Relaxed structures: amorphous SiO2/HfO2 with an oxide layer of 75% Th and 25% Li

Each slab has the added oxide between SiO2 below and HfO2 above. Learned potentials melted, quenched and relaxed it. DFT then relaxed only its middle, for up to 12 steps.

A slab (Hf24Li2O109Si24Th6), relaxed in r2SCAN:
165
Lattice="10.5 0 0 0 10.5 0 0 0 29" pbc="T T F"
O 4.412 6.795 5.215
O 7.144 5.593 5.316
O 6.762 8.245 5.354
O 9.366 8.758 5.363
O 7.743 0.365 5.549
O 1.712 7.989 5.545
Si 6.051 6.814 5.73
O 9.973 4.476 5.797
O 1.966 5.513 5.751
Si 2.872 6.86 5.935
Si 7.913 9.271 5.943
O 7.751 3.126 6.094
Si 8.308 4.665 6.12
O 5.55 1.588 6.224
Si 0.274 8.526 6.183
Si 7.18 1.645 6.424
Si 0.908 4.649 6.657
O 0.64 10.018 6.674
O 3.124 0.401 6.775
O 1.903 3.441 7.179
Si 4.538 0.977 7.342
O 5.881 6.712 7.342
O 10.245 7.582 7.382
O 8.402 5.485 7.517
O 3.268 7.054 7.513
Si 1.796 0.036 7.645
O 7.734 9.245 7.592
O 4.245 4.676 7.717
O 7.498 1.3 8.002
O 0.429 5.288 8.089
Si 4.544 6.226 8.1
Si 3.195 3.532 8.191
Si 9.655 6.299 8.167
O 5.365 10.351 8.193
O 4.045 2.17 8.3
O 1.057 1.199 8.54
Si 6.973 10.341 8.551
O 2.264 9.379 8.691
O 9.137 7.141 9.509
O 2.67 3.984 9.646
O 4.672 6.273 9.665
O 7.532 9.712 9.928
Si 0.557 1.199 10.076
Si 2.074 9.284 10.324
Si 8.182 8.218 10.383
O 9.642 1.572 10.626
O 6.875 7.309 10.577
O 0.708 10.144 10.646
Si 5.618 6.428 10.932
O 1.66 2.002 10.98
Si 1.933 3.614 11.023
O 1.788 7.809 10.972
O 0.425 4.252 11.09
O 3.219 10.055 11.146
Li 8.254 2.439 11.256
O 6.131 5.005 11.548
O 8.824 8.582 11.811
O 4.661 7.241 11.923
O 8.588 4.482 12.083
O 4.29 1.807 12.283
O 2.661 4.127 12.333
Si 10.186 4.736 12.434
Si 3.559 0.394 12.524
Si 1.291 7.495 12.497
O 0.082 6.349 12.556
Si 7.132 4.732 12.807
O 8.257 1.478 12.882
Th 10.306 0.481 13.043
O 0.6 8.766 13.205
O 4.577 9.98 13.348
Si 4.159 6.848 13.376
O 2.224 0.779 13.493
O 2.539 7.053 13.458
O 6.638 3.377 13.626
O 10.441 4.017 13.839
O 4.667 5.361 13.778
O 7.32 5.972 13.818
Th 3.849 3.173 13.957
Th 8.906 7.786 13.959
Si 7.447 1.978 14.19
O 4.965 7.75 14.46
O 9.077 9.88 14.647
O 6.488 0.912 14.922
O 0.225 1.385 15.279
O 8.529 2.414 15.309
Hf 4.951 9.76 15.261
O 10.437 6.919 15.388
O 2.058 3.138 15.485
O 2.936 9.455 15.554
O 4.087 1.13 15.724
Hf 10.404 3.438 15.799
Th 5.783 6.023 15.851
Hf 2.042 0.791 16
O 3.361 5.713 15.965
O 7.831 7.471 16.119
O 4.819 3.574 16.215
O 8.785 4.681 16.401
Th 2.253 7.551 16.488
Th 8.943 0.521 16.855
O 4.76 7.883 16.913
Hf 9.332 6.506 16.987
O 0.84 10.082 17.111
Hf 2.998 4.111 17.213
O 5.844 10.168 17.191
O 0.996 4.859 17.263
Hf 5.248 1.721 17.371
O 2.455 1.978 17.676
O 7.139 2.091 17.736
O 9.732 2.538 17.738
O 6.543 5.258 17.802
O 0.324 7.503 17.901
Hf 8.039 3.851 18.267
O 2.832 8.822 18.43
O 3.371 5.653 18.595
Hf 4.792 8.96 18.614
O 4.379 3.284 18.743
O 9.366 5.376 18.877
O 9.473 10.188 18.851
O 4.477 0.601 19.055
Hf 0.762 9.23 19.091
Hf 0.824 5.539 19.301
Hf 5.244 5.391 19.407
O 5.717 7.351 19.543
Li 10.386 1.625 19.569
Hf 3.063 1.933 19.598
O 1.584 0.483 19.875
O 1.672 3.729 19.85
O 6.82 4.008 19.907
O 1.34 7.343 19.992
O 0.085 2.084 21.505
O 5.331 2.085 21.529
O 0.084 5.583 21.505
O 5.33 5.584 21.527
O 0.083 9.083 21.505
O 5.33 9.084 21.529
O 2.613 2.077 21.714
O 7.858 2.086 21.712
O 2.612 5.579 21.711
O 7.857 5.584 21.713
O 2.613 9.08 21.714
O 7.855 9.085 21.715
Hf 1.499 0.329 21.993
Hf 6.743 0.335 22.01
Hf 1.498 3.828 21.99
Hf 6.743 3.834 22.011
Hf 1.498 7.329 21.99
Hf 6.743 7.333 22.01
Hf 4.078 2.078 23.112
Hf 9.335 2.083 23.092
Hf 4.077 5.578 23.11
Hf 9.335 5.582 23.092
Hf 4.079 9.078 23.112
Hf 9.334 9.083 23.092
O 0.126 0.333 23.46
O 2.93 0.328 23.533
O 5.373 0.332 23.484
O 8.187 0.336 23.527
O 0.129 3.83 23.46
O 2.93 3.829 23.527
O 5.374 3.832 23.486
O 8.189 3.835 23.528
O 0.127 7.334 23.459
O 2.93 7.328 23.528
O 5.374 7.33 23.485
O 8.188 7.333 23.527

A slab (Hf24Li2O109Si24Th6), relaxed in r2SCAN:
165
Lattice="10.5 0 0 0 10.5 0 0 0 29" pbc="T T F"
O 4.008 6.889 5.328
O 0.987 2.714 5.466
O 1.86 5.415 5.454
O 1.375 8.033 5.512
O 0.278 0.039 5.658
O 5.607 4.732 5.698
O 6.736 7.254 5.713
Si 2.464 6.873 5.925
O 9.162 8.438 5.866
O 5.872 1.86 6.049
Si 5.41 6.345 6.022
Si 0.933 4.253 6.087
O 9.908 4.815 6.193
Si 0.179 8.973 6.165
Si 1.073 1.298 6.317
O 6.916 9.828 6.311
O 2.594 0.757 6.539
Si 6.163 3.413 6.515
O 7.766 3.491 6.534
Si 7.649 8.38 6.503
Si 6.219 0.589 7.046
Si 8.824 4.387 7.333
O 2.664 7.051 7.545
O 1.383 4.031 7.617
O 5.21 6.527 7.621
O 4.829 0.07 7.742
O 0.527 1.597 7.847
O 0.377 8.959 7.763
Si 3.307 0.58 7.994
O 5.564 3.476 8.016
O 8.032 5.595 8.013
O 7.77 8.082 8.114
O 7.292 1.156 8.158
Si 3.836 6.4 8.472
O 3.392 2.081 8.616
Si 0.557 3.048 8.596
O 9.531 3.603 8.574
O 3.46 4.846 8.594
Si 4.21 3.451 8.88
O 2.446 10.055 8.956
Si 7.861 6.73 9.122
Si 1.098 9.174 9.167
Si 7.376 1.77 9.642
O 1.175 7.718 9.841
O 3.893 7.168 9.859
O 7.307 3.339 9.97
O 1.091 3.059 10.132
O 6.695 5.975 10.067
O 9.157 6.907 10.068
O 0.134 10.007 10.171
O 8.791 1.363 10.345
O 4.83 3.799 10.372
O 6.221 0.993 10.496
Si 6.327 4.456 10.656
O 7.961 9.474 10.746
Si 0.107 6.967 10.816
O 5.369 8.998 10.882
Si 9.292 10.41 10.927
O 0.734 5.493 10.995
Si 6.493 10.053 11.228
Si 4.158 7.96 11.251
Si 0.614 3.955 11.435
O 9.611 3.583 11.844
O 2.902 8.822 11.792
O 0.018 7.75 12.224
O 6.546 4.382 12.259
O 4.707 6.895 12.338
O 9.615 0.219 12.467
O 1.505 3.69 12.809
O 6.638 10.445 12.791
Th 8.396 2.236 12.987
Th 1.327 9.184 13.315
Th 5.394 5.539 13.912
O 10.326 2.168 14.209
Si 0.705 3.523 14.257
O 10.119 4.705 14.465
O 2.666 7.938 14.508
O 4.671 3.585 14.615
O 2.73 0.034 14.839
Th 7.181 9.702 14.836
O 7.905 1.236 14.881
O 7.333 5.301 14.871
O 9.895 9.61 15.037
O 5.476 7.837 15.336
O 1.699 3.458 15.542
Th 3.619 2.01 15.592
O 5.303 0.142 15.777
Li 9.666 1.306 15.766
Hf 9.052 5.645 15.781
O 8.385 7.61 15.815
Hf 3.723 8.979 15.761
O 0.294 7.114 15.857
Si 9.836 8.401 16.064
O 7.479 9.421 17.247
O 2.46 8.534 17.317
O 2.332 1.897 17.521
O 10.173 2.092 17.534
O 7.713 5.213 17.468
O 10.222 5.257 17.522
Th 6.315 7.207 17.532
O 4.903 2.092 17.632
O 5.037 5.248 17.582
O 2.27 5.37 17.633
O 10.167 8.807 17.606
O 7.425 2.004 17.672
O 4.888 9.07 17.712
Hf 1.132 3.561 17.845
Hf 6.192 0.353 17.94
Hf 1.159 7.021 17.909
Hf 6.359 3.684 18.114
Li 1.03 0.403 18.214
Hf 8.965 1.939 19.137
O 7.932 7.278 19.12
Hf 3.549 1.825 19.233
Hf 3.687 5.385 19.172
Hf 8.995 5.415 19.198
Hf 3.556 8.889 19.227
Hf 8.898 9.13 19.205
O 2.533 0.082 19.354
O 7.695 0.209 19.404
O 2.531 3.61 19.387
O 7.801 3.724 19.521
O 2.529 7.135 19.454
O 10.22 0.201 19.62
O 5.063 0.272 19.631
O 10.363 3.686 19.584
O 10.415 7.025 19.574
O 5.065 7.12 19.561
O 5.084 3.693 19.675
O 3.933 1.915 21.298
O 9.183 1.918 21.286
O 3.933 5.414 21.298
O 9.187 5.42 21.283
O 3.929 8.922 21.298
O 9.183 8.929 21.284
O 1.214 1.919 21.489
O 6.461 1.916 21.492
O 1.215 5.417 21.485
O 6.461 5.419 21.484
O 1.212 8.921 21.491
O 6.458 8.919 21.485
Hf 0.098 0.171 21.771
Hf 5.344 0.168 21.781
Hf 0.1 3.667 21.768
Hf 5.347 3.667 21.778
Hf 0.102 7.168 21.767
Hf 5.346 7.168 21.778
Hf 2.684 1.916 22.884
Hf 7.938 1.917 22.874
Hf 2.683 5.414 22.882
Hf 7.937 5.419 22.868
Hf 2.682 8.918 22.884
Hf 7.936 8.919 22.87
O 9.232 0.171 23.247
O 9.231 3.67 23.239
O 9.234 7.171 23.236
O 1.537 0.169 23.305
O 3.98 0.167 23.259
O 6.79 0.166 23.303
O 1.536 3.668 23.305
O 3.981 3.664 23.254
O 6.791 3.672 23.299
O 1.539 7.165 23.299
O 3.981 7.167 23.254
O 6.792 7.17 23.298

A slab (Hf24Li2O109Si24Th6), relaxed in r2SCAN:
165
Lattice="10.5 0 0 0 10.5 0 0 0 29" pbc="T T F"
O 7.545 0.778 5.09
O 10.329 0.141 5.206
O 1.851 8.677 5.318
O 4.796 1.503 5.434
O 2.401 5.958 5.536
O 2.276 0.732 5.584
O 6.737 3.185 5.602
Si 8.825 0.057 5.819
Si 6.364 1.635 5.847
O 4.416 7.71 5.819
O 8.548 8.969 5.814
Si 1.202 10.078 5.912
O 6.147 5.694 6.014
Si 2.773 7.508 5.972
O 2.776 3.269 6.094
Si 3.366 1.736 6.201
Si 2.027 4.667 6.504
O 0.393 4.509 6.55
Si 6.69 4.343 6.715
O 9.346 6.672 6.755
Si 5.548 6.995 6.776
Si 8.456 7.984 7.08
O 8.212 4.478 7.257
O 6.854 7.806 7.288
O 8.913 0.657 7.351
O 6.475 1.238 7.43
Si 9.656 5.201 7.366
O 0.888 9.844 7.502
O 2.497 7.604 7.571
O 3.584 1.217 7.717
O 5.593 3.934 7.857
O 2.55 5.073 7.992
O 4.798 6.534 8.136
Si 7.773 1.135 8.413
O 9.142 8.653 8.384
Si 3.217 6.475 8.482
Si 0.05 9.358 8.804
O 10.115 5.268 8.913
O 7.725 2.634 9.048
Si 3.966 1.151 9.328
Si 6.207 3.288 9.254
O 7.625 0.213 9.735
O 5.161 2.193 9.742
O 0.847 8.23 9.654
O 4.459 10.203 9.842
O 10.152 10.454 9.93
O 2.949 6.774 10.04
O 2.657 1.825 10.062
O 6.409 4.467 10.289
Si 10.249 4.847 10.423
O 0.519 3.441 10.498
Si 1.585 7.334 10.757
Si 8.828 0.002 10.902
Th 5.969 8.85 11.12
Si 1.848 2.688 11.15
O 8.857 5.005 11.233
O 0.65 6.019 11.168
O 6.781 6.794 11.231
Si 7.21 5.267 11.44
O 8.127 9.298 11.669
O 9.156 1.193 11.942
O 2.604 3.8 12.017
O 1.221 1.614 12.2
O 1.858 8.039 12.161
O 6.924 4.512 12.831
O 4.182 6.115 12.819
O 4.734 8.902 12.842
Si 10.286 1.832 12.908
O 9.93 3.364 13.321
Hf 3.304 7.687 13.525
Th 10.37 5.595 13.632
O 4.909 3.049 13.685
Hf 3.523 4.469 13.681
O 8.416 6.666 13.712
Si 6.451 3.37 13.882
O 7.463 2.113 13.97
O 1.962 5.983 14.269
O 0.042 1.208 14.415
O 7.792 8.938 15.044
Si 8.45 7.455 15.092
O 2.309 3.541 15.164
O 6.776 3.987 15.399
O 4.453 5.46 15.443
O 2.914 8.166 15.443
O 10.032 7.454 15.507
Hf 1.536 1.862 15.65
O 9.895 4.695 15.641
Th 8.745 2.751 15.652
Li 1.058 8.574 16.127
Li 4.049 9.575 16.089
Si 7.64 9.916 16.293
O 6.191 0.108 16.377
O 8.853 0.474 16.413
O 2.81 0.615 16.426
O 7.723 6.724 16.38
Th 2.672 5.986 16.68
O 0.23 2.06 17.107
Th 5.987 5.345 17.109
Th 9.725 5.966 17.593
O 4.441 6.934 17.743
O 1.046 7.407 17.674
O 8.106 4.16 17.774
O 4.122 4.256 17.836
O 1.008 4.682 17.947
O 7.8 9.293 17.855
O 4.337 9.531 18.14
O 0.891 10.015 18.172
Hf 6.026 0.271 18.398
Hf 9.653 0.591 18.401
Hf 2.791 0.418 18.455
O 7.616 1.508 18.659
O 4.65 1.543 18.848
O 2.309 2.17 19.237
O 6.369 7.072 19.478
O 9.603 7.332 19.462
Hf 4.448 7.987 19.492
Hf 1.007 8.357 19.523
O 9.86 2.123 19.623
Hf 8.036 3.283 19.597
Hf 4.154 3.375 19.56
Hf 0.89 3.548 19.572
Hf 7.879 8.313 19.708
O 2.645 7.265 19.767
O 6.122 4.059 19.891
O 9.582 4.606 20.037
O 9.494 9.846 20.034
O 6.207 9.674 20.074
O 2.564 9.794 20.11
O 2.603 4.514 20.185
O 0.869 3.318 21.736
O 4.37 3.318 21.733
O 7.872 3.32 21.732
O 0.862 8.569 21.729
O 4.371 8.568 21.729
O 7.881 8.57 21.729
O 0.869 0.597 21.923
O 4.37 0.593 21.924
O 7.872 0.596 21.92
O 0.867 5.844 21.925
O 4.369 5.843 21.925
O 7.87 5.846 21.921
Hf 2.616 4.729 22.218
Hf 6.12 4.73 22.215
Hf 9.617 4.727 22.216
Hf 2.617 9.982 22.212
Hf 6.123 9.981 22.21
Hf 9.62 9.977 22.214
Hf 0.869 2.062 23.318
Hf 4.37 2.065 23.315
Hf 7.872 2.063 23.314
Hf 0.866 7.316 23.313
Hf 4.37 7.315 23.312
Hf 7.871 7.315 23.311
O 2.619 0.916 23.739
O 6.121 0.916 23.738
O 9.62 0.912 23.741
O 2.62 3.358 23.691
O 6.121 3.357 23.686
O 9.616 3.355 23.69
O 2.618 6.169 23.741
O 6.12 6.168 23.739
O 9.617 6.164 23.741
O 2.616 8.609 23.68
O 6.122 8.608 23.68
O 9.62 8.607 23.691

A slab (Hf24Li2O109Si24Th6), relaxed in r2SCAN:
165
Lattice="10.5 0 0 0 10.5 0 0 0 29" pbc="T T F"
O 3.939 5.173 5.189
O 6.318 6.711 5.166
O 8.316 8.392 5.344
O 1.421 1.264 5.42
O 9.181 1.003 5.486
O 1.202 4.577 5.484
O 3.978 0.631 5.621
O 0.269 9.429 5.62
O 8.992 4.563 5.682
O 10.44 6.802 5.692
O 5.67 9.144 5.652
O 6.534 1.057 5.845
Si 5.37 5.598 5.857
Si 6.825 8.054 5.927
Si 0.126 0.5 6.003
O 6.305 4.277 6.014
Si 2.709 4.539 6.076
Si 9.786 8.22 6.051
Si 10.389 5.257 6.165
Si 5.329 0.082 6.295
Si 2.78 1.459 6.289
O 3.137 3.019 6.374
Si 7.97 1.132 6.567
Si 7.769 4.099 6.672
O 8.038 2.604 7.202
O 4.993 6.322 7.258
O 2.613 5.385 7.461
O 0.086 0.824 7.616
O 7.034 8.044 7.556
O 9.595 8.329 7.666
O 8.042 10.459 7.679
O 2.591 0.856 7.79
O 10.423 5.112 7.799
O 5.168 0.045 7.918
O 7.86 4.992 8.022
Si 8.206 8.943 8.245
Si 3.793 6.082 8.301
Si 1.27 0.757 8.717
Si 9.235 4.966 8.891
O 3.2 7.539 8.874
O 1.311 9.726 9.311
O 9.445 3.464 9.453
O 4.133 5.105 9.52
Si 5.173 10.33 9.546
O 1.238 2.061 9.69
Si 2.596 8.72 9.838
O 8.475 8.852 9.85
O 3.697 9.899 10.018
O 8.93 6.025 10.071
O 6.05 9.105 10.21
O 5.811 1.098 10.297
Si 10.235 2.336 10.305
O 9.709 0.826 10.376
O 6.335 5.305 10.714
Si 4.804 4.796 10.969
Si 7.368 8.858 11.104
Si 7.724 5.917 11.19
O 1.847 8.248 11.166
O 4.942 3.217 11.3
Th 10.441 9.483 11.481
Si 5.993 2.031 11.621
O 7.536 2.6 11.664
O 7.379 7.377 11.739
O 10.198 3.052 11.77
O 3.876 5.309 12.167
O 8.054 9.717 12.271
Si 8.726 3.407 12.4
O 8.366 5.015 12.361
O 2.448 1.781 12.777
O 5.673 1.353 13.04
O 0.283 0.26 13.223
O 10.045 7.961 13.345
Th 2.507 3.959 13.43
O 0.526 5.44 13.616
Si 1.549 1.069 13.907
O 8.928 3.262 13.951
Si 0.57 6.961 14.128
Li 9.153 5.112 14.269
O 2.056 7.552 14.333
O 1.029 2.382 14.774
Th 8.627 9.245 14.827
O 2.26 0.05 14.983
Hf 5.702 1.616 15.027
O 3.98 2.741 15.026
Li 3.786 9.35 15.017
O 7.67 0.697 15.084
O 7.274 7.549 15.338
O 6.765 3.289 15.449
O 2.783 5.017 15.386
Th 9.331 2.214 15.812
O 0.085 6.992 15.766
O 4.215 7.627 16.004
O 5.111 10.408 15.984
O 10.133 10.466 15.956
Hf 2.442 6.847 16.174
O 8.887 4.609 16.735
Hf 5.984 7.276 16.74
Hf 1.427 0.105 16.876
Th 3.278 3.384 17.059
Hf 6.965 3.99 17.242
O 5.018 5.144 17.303
O 0.563 2.015 17.386
O 3.057 1.131 17.483
O 5.369 2.224 17.483
O 8.728 8.635 17.504
O 2.106 8.715 17.451
O 1.958 5.502 17.705
O 8.049 2.252 17.759
Th 9.524 6.527 17.851
Hf 4.866 0.244 17.967
O 7.104 6.073 18.029
O 6.029 8.692 18.117
O 0.998 0.014 19.059
Hf 7.812 9.15 19.174
O 6.465 0.327 19.276
Hf 0.181 1.989 19.336
Hf 5.32 5.459 19.349
O 6.522 3.838 19.374
O 1.358 3.538 19.528
O 0.965 7.145 19.468
Hf 2.056 8.928 19.497
Hf 7.391 2.043 19.615
O 3.84 4.163 19.62
O 3.722 10.14 19.646
Hf 1.992 5.409 19.683
O 8.952 0.353 19.812
O 3.779 6.882 19.8
O 8.679 7.396 19.807
O 9.164 3.241 19.879
O 0.154 1.885 21.458
O 5.405 1.885 21.46
O 0.155 5.394 21.456
O 5.405 5.39 21.46
O 0.156 8.892 21.457
O 5.405 8.891 21.46
O 2.877 1.895 21.654
O 8.127 1.896 21.654
O 2.878 5.394 21.654
O 8.126 5.394 21.652
O 2.877 8.893 21.653
O 8.129 8.893 21.653
Hf 3.993 0.144 21.943
Hf 9.243 0.144 21.941
Hf 3.992 3.645 21.946
Hf 9.241 3.646 21.943
Hf 3.992 7.145 21.943
Hf 9.243 7.144 21.941
Hf 1.407 1.891 23.042
Hf 6.657 1.892 23.044
Hf 1.406 5.393 23.042
Hf 6.657 5.393 23.044
Hf 1.407 8.893 23.042
Hf 6.659 8.892 23.043
O 0.113 0.144 23.414
O 5.365 0.145 23.416
O 0.114 3.645 23.412
O 5.364 3.643 23.418
O 0.113 7.146 23.414
O 5.364 7.147 23.416
O 2.554 0.143 23.467
O 7.805 0.143 23.466
O 2.555 3.643 23.47
O 7.805 3.645 23.47
O 2.555 7.143 23.468
O 7.806 7.142 23.468

A slab (Hf24Li2O109Si24Th6), relaxed in r2SCAN:
165
Lattice="10.5 0 0 0 10.5 0 0 0 29" pbc="T T F"
O 1.486 5.811 5.037
O 1.448 0.438 5.331
O 2.027 2.975 5.293
O 0.643 8.482 5.394
O 9.312 0.175 5.712
O 3.98 1.221 5.708
O 10.128 4.132 5.79
Si 1.259 4.335 5.75
O 6.756 0.891 5.874
Si 1.515 7.2 5.946
Si 2.407 1.551 6.027
O 5.111 9.277 5.955
Si 0.287 9.986 5.953
O 3.102 7.544 6.16
Si 5.26 0.381 6.279
Si 8.188 0.898 6.686
Si 4.492 8.036 6.838
O 8.543 2.497 7.013
Si 9.067 4.085 7.045
O 7.865 5.227 6.967
O 5.612 6.841 7.034
O 1.867 4.511 7.254
O 0.76 6.857 7.352
O 0.387 9.993 7.576
O 2.063 1.444 7.657
Si 6.961 6.324 7.832
O 5.217 0.581 7.88
O 8.077 10.421 8.031
Si 0.943 5.465 8.174
O 10.018 4.666 8.296
O 7.754 7.709 8.265
O 4.125 8.691 8.295
Si 0.948 0.635 8.577
O 4.298 3.79 8.742
Li 3.828 2.119 8.85
Si 7.767 9.146 8.948
Si 4.861 9.972 8.988
O 6.371 5.574 9.117
O 10.383 1.632 9.222
O 1.61 5.659 9.613
O 6.278 9.369 9.598
Si 5.087 4.72 9.697
O 1.709 10.366 9.769
O 8.99 8.921 9.958
O 4.281 0.384 10.223
O 8.507 3.074 10.208
O 4.162 5.899 10.451
O 2.404 7.965 10.483
Si 9.634 1.971 10.662
Si 2.612 6.363 10.659
O 5.862 3.817 10.877
Si 1.795 9.347 11.033
O 8.894 0.622 11.207
Si 7.488 3.871 11.205
O 7.839 5.44 11.398
Si 9.267 9.568 11.409
O 0.344 9.293 11.75
O 0.187 2.317 11.821
Si 4.011 0.553 11.89
O 2.843 9.93 12.129
O 2.172 6.04 12.155
O 3.425 1.945 12.413
O 8.312 8.817 12.435
O 7.668 3.07 12.588
Th 6.975 7.081 12.556
O 5.415 0.158 12.671
Li 4.898 3.382 12.747
O 5.961 5.293 13.576
O 1.21 4.175 13.714
Si 2.044 5.531 13.676
Th 1.204 2.062 13.826
O 8.652 6.307 13.811
O 7.767 0.467 14.097
Si 6.13 0.665 14.075
O 3.567 5.163 14.18
O 5.725 2.238 14.34
Th 7.917 4.159 14.437
O 1.218 6.618 14.538
O 5.37 7.462 14.507
O 10.446 0.213 14.907
Si 4.878 5.882 14.909
Si 8.867 10.3 15.114
O 9.716 2.859 15.239
O 8.848 8.696 15.182
Hf 9.896 7.039 15.271
O 2.937 9.574 15.341
O 5.562 10.338 15.349
O 2.32 2.265 15.9
O 5.849 5.057 15.996
Hf 4.547 8.628 15.988
O 3.821 6.593 16.207
O 8.901 5.686 16.279
O 7.326 3.032 16.384
Th 5.152 2.622 16.543
O 8.424 0.311 16.63
Th 1.524 10.007 16.814
O 0.687 7.692 16.932
Hf 9.027 2.347 17.052
O 0.373 1.476 17.618
O 5.814 8.577 17.612
O 3.673 4.061 17.679
Hf 2.212 6.525 17.671
O 1.193 4.674 17.81
O 3.215 8.4 17.814
Hf 2.041 2.795 17.888
Th 7.392 5.721 17.943
O 3.125 1.007 17.997
O 5.856 1.041 18.031
O 8.369 8.112 18.058
O 9.031 4.003 18.358
Hf 7.324 9.964 18.365
O 6.13 3.864 18.613
O 8.49 1.409 18.907
O 0.566 9.668 19.009
O 0.774 6.605 19.341
Hf 4.658 8.13 19.343
Hf 4.563 4.603 19.446
O 5.77 6.375 19.399
Hf 9.841 8.031 19.383
Hf 4.463 0.81 19.494
Hf 10.438 4.737 19.494
Hf 10.245 0.911 19.559
O 3.295 6.294 19.591
O 0.711 2.796 19.726
O 5.918 9.741 19.833
O 3.581 2.741 19.937
O 8.79 6.173 19.908
O 3.375 9.713 20.031
O 8.693 9.729 20.005
O 4.553 1 21.59
O 9.8 1.009 21.578
O 4.557 4.502 21.587
O 9.802 4.507 21.581
O 4.558 7.994 21.593
O 9.805 8.004 21.582
O 2.027 0.995 21.774
O 7.273 1.01 21.781
O 2.027 4.494 21.775
O 7.275 4.512 21.786
O 2.031 7.993 21.78
O 7.276 8.006 21.785
Hf 3.143 2.746 22.067
Hf 8.389 2.759 22.066
Hf 3.145 6.243 22.07
Hf 8.391 6.258 22.07
Hf 3.143 9.746 22.072
Hf 8.388 9.759 22.065
Hf 0.553 0.997 23.162
Hf 5.805 1.005 23.175
Hf 0.554 4.495 23.165
Hf 5.804 4.505 23.177
Hf 0.555 7.995 23.166
Hf 5.806 8.002 23.179
O 4.51 2.754 23.544
O 9.761 2.755 23.538
O 9.759 6.253 23.544
O 9.758 9.758 23.536
O 1.702 2.743 23.588
O 6.953 2.756 23.597
O 1.7 6.242 23.589
O 4.507 6.246 23.552
O 6.953 6.258 23.603
O 1.698 9.745 23.589
O 4.507 9.752 23.551
O 6.95 9.756 23.594

A slab (Hf24Li2O109Si24Th6), relaxed in r2SCAN:
165
Lattice="10.5 0 0 0 10.5 0 0 0 29" pbc="T T F"
O 1.109 0.936 5.138
O 3.78 10.468 5.059
O 9.047 0.356 5.348
O 6.567 9.819 5.318
O 8.426 7.992 5.476
Si 2.573 0.771 5.819
Si 8.095 9.594 5.85
Si 10.237 1.318 5.973
O 10.096 2.97 5.983
O 6.473 6.124 5.975
Si 5.128 10.182 5.983
O 3.135 2.263 6.157
O 8.878 5.301 6.222
Si 7.968 6.648 6.332
O 5.051 3.951 6.502
O 5.435 1.147 6.665
Si 9.962 4.317 6.945
O 4.681 8.892 6.868
Si 4.541 2.48 6.953
Si 5.628 5.337 7.125
O 0.673 5.413 7.225
O 2.347 10.496 7.254
O 10.433 0.871 7.527
O 8.275 9.634 7.463
O 2.32 7.533 7.643
O 4.578 6.407 7.733
O 7.896 7.128 7.901
Si 3.906 7.888 7.882
Si 0.96 6.769 8.118
O 10.276 7.886 8.106
O 6.603 4.826 8.324
Si 1.273 0.52 8.358
O 9.624 3.639 8.392
Si 8.754 8.41 8.415
O 4.354 2.448 8.56
O 1.796 1.968 8.877
O 3.872 8.607 9.362
Si 3.07 2.701 9.594
O 0.97 6.233 9.63
O 1.473 9.931 9.554
O 2.792 4.337 9.651
Si 9.58 3.157 9.89
O 8.387 8.709 9.948
Si 6.955 4.799 9.955
O 9.521 1.589 10.112
O 8.227 3.893 10.375
Si 1.504 4.946 10.411
Si 2.703 9.2 10.386
O 7.272 6.305 10.461
O 0.424 3.747 10.594
O 5.875 4.146 11.032
O 3.01 2.262 11.138
Si 7.861 7.616 11.169
O 2.205 8.006 11.347
O 6.682 1.603 11.411
O 3.368 10.159 11.533
Th 8.47 0.243 11.555
O 6.68 8.508 11.805
O 1.607 5.514 11.95
O 0.162 10.1 11.985
Si 6.251 2.957 12.113
O 9.176 7.559 12.08
Th 1.565 1.314 12.686
O 9.609 4.563 12.71
O 9.664 1.929 12.888
Th 4.705 8.82 12.936
Th 0.676 8.187 13.015
Si 0.665 4.838 13.099
O 4.973 2.853 13.161
O 7.374 3.31 13.334
Si 9.008 3.264 13.504
Li 3.293 3.924 13.511
O 1.424 3.522 13.563
O 7.805 10.482 13.624
O 4.978 0.196 13.947
O 6.836 5.789 14.044
O 0.523 6.035 14.225
O 3.45 7.71 14.288
O 1.344 10.09 14.331
Si 4.625 1.693 14.376
O 3.012 1.86 14.541
O 9.558 8.818 14.723
O 6.853 8.383 14.819
Si 8.073 9.518 14.837
O 9.512 3.535 15.04
Hf 5.874 4.296 15.196
O 3.868 4.659 15.151
Si 6.962 6.818 15.274
O 5.371 2.342 15.652
Hf 10.002 5.225 15.87
O 8.41 6.644 16.081
Hf 0.384 9.765 16.086
O 5.741 6.333 16.24
O 8.181 10.238 16.268
Th 3.256 6.756 16.422
O 7.326 4.011 16.499
O 1.32 4.981 16.58
O 1.481 8.282 16.555
Th 2.657 3.058 16.751
O 0.751 0.99 17.094
O 4.05 8.457 17.693
O 3.623 1.442 17.834
O 3.913 4.777 17.758
O 9.51 5.022 17.861
O 9.574 8.559 17.854
O 8.81 1.567 18.15
Hf 8.22 6.766 18.229
Li 2.892 10.122 18.186
Hf 7.949 3.434 18.29
Hf 8.036 10.123 18.269
O 6.979 8.246 18.548
O 1.226 3.16 18.83
O 6.237 0.076 18.903
O 7.007 5.362 18.908
O 6.215 2.943 19.004
Hf 0.17 1.372 19.097
O 1.339 6.652 19.189
Hf 5.107 8.599 19.309
O 1.274 10.137 19.254
Hf 4.84 1.484 19.386
Hf 5.073 4.841 19.375
Hf 0.368 4.894 19.438
Hf 0.357 8.399 19.449
O 9.336 3.396 19.887
O 4.417 6.725 19.859
O 9.345 6.753 19.88
O 3.958 10.169 19.935
O 9.289 10.192 19.872
O 3.933 3.254 19.988
O 0.018 1.472 21.527
O 5.271 1.472 21.533
O 0.022 4.968 21.526
O 5.271 4.973 21.534
O 0.02 8.469 21.527
O 5.274 8.469 21.532
O 2.746 1.474 21.729
O 7.992 1.473 21.721
O 2.744 4.975 21.728
O 7.994 4.976 21.72
O 2.743 8.476 21.729
O 7.995 8.473 21.721
Hf 3.86 3.226 22.018
Hf 9.108 3.224 22.007
Hf 3.858 6.726 22.02
Hf 9.11 6.724 22.008
Hf 3.86 10.225 22.02
Hf 9.109 10.225 22.009
Hf 1.272 1.473 23.113
Hf 6.525 1.471 23.115
Hf 1.272 4.971 23.114
Hf 6.527 4.974 23.115
Hf 1.27 8.473 23.115
Hf 6.528 8.47 23.115
O 2.42 3.224 23.541
O 5.232 3.226 23.49
O 7.673 3.224 23.534
O 10.479 3.224 23.482
O 2.418 6.724 23.543
O 5.232 6.728 23.489
O 7.675 6.722 23.538
O 10.478 6.724 23.482
O 2.419 10.224 23.544
O 5.234 10.223 23.49
O 7.675 10.222 23.537
O 10.479 10.223 23.482
